Relaxed crystal structures

SrSi2O2N2 (Cmc21), relaxed in r2SCAN+rVV10:
{"group": "Cmc2_1", "cell": {"a": 14.046, "b": 5.153, "c": 4.725}, "sites": [["Sr", "4a", 0, 0.7343, 0.21], ["Si", "8b", 0.1964, 0.1687, 0.2675], ["N", "8b", 0.2137, 0.1393, 0.6293], ["O", "8b", 0.0895, 0.2627, 0.2024]]}

Sr2ScO3I (P4/nmm), relaxed in r2SCAN+rVV10:
{"group": "P4/nmm", "origin": 2, "cell": {"a": 4.102, "c": 16.129}, "sites": [["Sr", "2c", 0.75, 0.75, 0.0837], ["Sr", "2c", 0.75, 0.75, 0.3006], ["Sc", "2c", 0.25, 0.25, 0.1859], ["O", "4f", 0.75, 0.25, 0.205], ["O", "2c", 0.25, 0.25, 0.0642], ["I", "2c", 0.25, 0.25, 0.4036]]}

Sr2C6(CO3)F2 (Amm2), relaxed in r2SCAN+rVV10:
{"group": "Amm2", "cell": {"a": 11.611, "b": 4.205, "c": 7.333}, "sites": [["Sr", "4c", 0.3044, 0, 0], ["F", "4c", 0.2438, 0, 0.67], ["O", "2b", 0.5, 0, 0.0971], ["C", "2b", 0.5, 0, 0.2721], ["O", "4c", 0.4019, 0, 0.3553], ["C", "4d", 0, 0.3326, 0.0013], ["C", "4d", 0, 0.1662, 0.1682], ["C", "4d", 0, 0.167, 0.8354]]}

Sr2C6(CO3)Cl2 (Amm2), relaxed in r2SCAN+rVV10:
{"group": "Amm2", "cell": {"a": 14.111, "b": 4.245, "c": 7.406}, "sites": [["Sr", "4c", 0.3384, 0, 0], ["Cl", "4c", 0.2354, 0, 0.6682], ["O", "2b", 0.5, 0, 0.1037], ["C", "2b", 0.5, 0, 0.2767], ["O", "4c", 0.4192, 0, 0.3593], ["C", "4d", 0, 0.3332, 0.0036], ["C", "4d", 0, 0.1666, 0.1703], ["C", "4d", 0, 0.1668, 0.837]]}

Sr2C6(CO3)I2 (Amm2), relaxed in r2SCAN+rVV10:
{"group": "Amm2", "cell": {"a": 15.819, "b": 4.262, "c": 7.433}, "sites": [["Sr", "4c", 0.3559, 0, 0], ["I", "4c", 0.2269, 0, 0.6676], ["O", "2b", 0.5, 0, 0.108], ["C", "2b", 0.5, 0, 0.2803], ["O", "4c", 0.4279, 0, 0.3627], ["C", "4d", 0, 0.3333, 0.0041], ["C", "4d", 0, 0.1666, 0.1708], ["C", "4d", 0, 0.1667, 0.8375]]}

SrC2O2N2 (P21/c), relaxed in r2SCAN+rVV10:
{"group": "P2_1/a", "cell": {"a": 6.643, "b": 4.253, "c": 5.893, "beta": 101.46}, "sites": [["Sr", "2a", 0, 0, 0], ["O", "4e", 0.1857, 0.4822, 0.1895], ["N", "4e", 0.2312, 0.9074, 0.4089], ["C", "4e", 0.2293, 0.5856, 0.4004]]}

SrC2O2N2 (P1), relaxed in r2SCAN+rVV10:
{"group": "P1", "cell": {"a": 4.223, "b": 4.702, "c": 10.849, "alpha": 96.18, "beta": 94.52, "gamma": 126.7}, "sites": [["Sr", "1a", 0.361, 0.28, 0.399], ["Sr", "1a", 0.6313, 0.4963, 0.8179], ["N", "1a", 0.257, 0.111, 0.9924], ["N", "1a", 0.2427, 0.6031, 0.9875], ["N", "1a", 0.1122, 0.3326, 0.1678], ["N", "1a", 0.2403, 0.8942, 0.1798], ["C", "1a", 0.2057, 0.3517, 0.0531], ["C", "1a", 0.2508, 0.8712, 0.057], ["C", "1a", 0.1259, 0.6033, 0.227], ["O", "1a", 0.0426, 0.5928, 0.3392], ["C", "1a", 0.7794, 0.105, 0.6158], ["O", "1a", 0.7175, 0.3387, 0.6076], ["O", "1a", 0.7886, 0.9378, 0.5174], ["O", "1a", 0.8431, 0.0541, 0.7286]]}

SrC2O2N2 (Fdd2), relaxed in r2SCAN+rVV10:
{"group": "Fdd2", "cell": {"a": 11.616, "b": 6.078, "c": 11.403}, "sites": [["Sr", "8a", 0, 0, 0], ["C", "16b", 0.6257, 0.0057, -0.003], ["N", "16b", 0.6221, 0.1555, 0.9309], ["O", "16b", 0.6259, 0.8508, 0.0644]]}

SrC2O2N2 (P1), relaxed in r2SCAN:
{"group": "P1", "cell": {"a": 4.31, "b": 4.7, "c": 10.87, "alpha": 96, "beta": 94.09, "gamma": 126.6}, "sites": [["Sr", "1a", 0.361, 0.28, 0.399], ["Sr", "1a", 0.6178, 0.4909, 0.8183], ["N", "1a", 0.2365, 0.1017, 0.9918], ["N", "1a", 0.2221, 0.5935, 0.9869], ["N", "1a", 0.0962, 0.3236, 0.1675], ["N", "1a", 0.2338, 0.8904, 0.1795], ["C", "1a", 0.1867, 0.3424, 0.0526], ["C", "1a", 0.2345, 0.8634, 0.0564], ["C", "1a", 0.1174, 0.5981, 0.2272], ["O", "1a", 0.0394, 0.5897, 0.3399], ["C", "1a", 0.7684, 0.0976, 0.6152], ["O", "1a", 0.68, 0.3125, 0.6077], ["O", "1a", 0.7881, 0.9405, 0.5166], ["O", "1a", 0.8454, 0.0537, 0.7273]]}

SrC2O2N2 (P1), relaxed in r2SCAN+rVV10:
{"group": "P1", "cell": {"a": 4.19, "b": 4.708, "c": 10.657, "alpha": 96.53, "beta": 87.4, "gamma": 126.44}, "sites": [["Sr", "1a", 0.134, 0.165, 0.399], ["Sr", "1a", 0.6952, 0.5356, 0.8135], ["N", "1a", 0.2156, 0.09, 0.9901], ["N", "1a", 0.2003, 0.5787, 0.9854], ["N", "1a", 0.9996, 0.2765, 0.1687], ["N", "1a", 0.1184, 0.8319, 0.1782], ["C", "1a", 0.1388, 0.317, 0.0524], ["C", "1a", 0.1812, 0.8345, 0.0545], ["C", "1a", 0.9831, 0.5325, 0.2268], ["O", "1a", 0.8462, 0.4968, 0.3395], ["C", "1a", 0.4367, 0.9273, 0.6151], ["O", "1a", 0.39, 0.1725, 0.6097], ["O", "1a", 0.501, 0.7927, 0.5157], ["O", "1a", 0.4202, 0.8295, 0.7263]]}

SrC2O2N2 (C2), relaxed in r2SCAN+rVV10:
{"group": "C2", "cell": {"a": 6.652, "b": 4.25, "c": 5.899, "beta": 101.64}, "sites": [["Sr", "2a", 0, 0, 0], ["O", "4c", 0.1866, 0.4822, 0.1895], ["N", "4c", 0.2317, 0.9083, 0.4088], ["C", "4c", 0.2296, 0.5862, 0.4004]]}

SrC2O2N2 (P1), relaxed in r2SCAN+rVV10:
{"group": "P1", "cell": {"a": 3.964, "b": 4.71, "c": 9.893, "alpha": 99.05, "beta": 84.96, "gamma": 115.04}, "sites": [["Sr", "1a", 0.823, 0.022, 0.443], ["Sr", "1a", 0.3911, 0.2856, 0.8198], ["N", "1a", 0.9317, 0.8978, 0.0123], ["N", "1a", 0.912, 0.3873, 0.0067], ["N", "1a", 0.6764, 0.1264, 0.2027], ["N", "1a", 0.8237, 0.6689, 0.2165], ["C", "1a", 0.8406, 0.1368, 0.0782], ["C", "1a", 0.8902, 0.6532, 0.0812], ["C", "1a", 0.6663, 0.3938, 0.267], ["O", "1a", 0.516, 0.3911, 0.3889], ["C", "1a", 0.2297, 0.6855, 0.659], ["O", "1a", 0.2122, 0.862, 0.5756], ["O", "1a", 0.9797, 0.4027, 0.663], ["O", "1a", 0.5009, 0.7971, 0.7426]]}
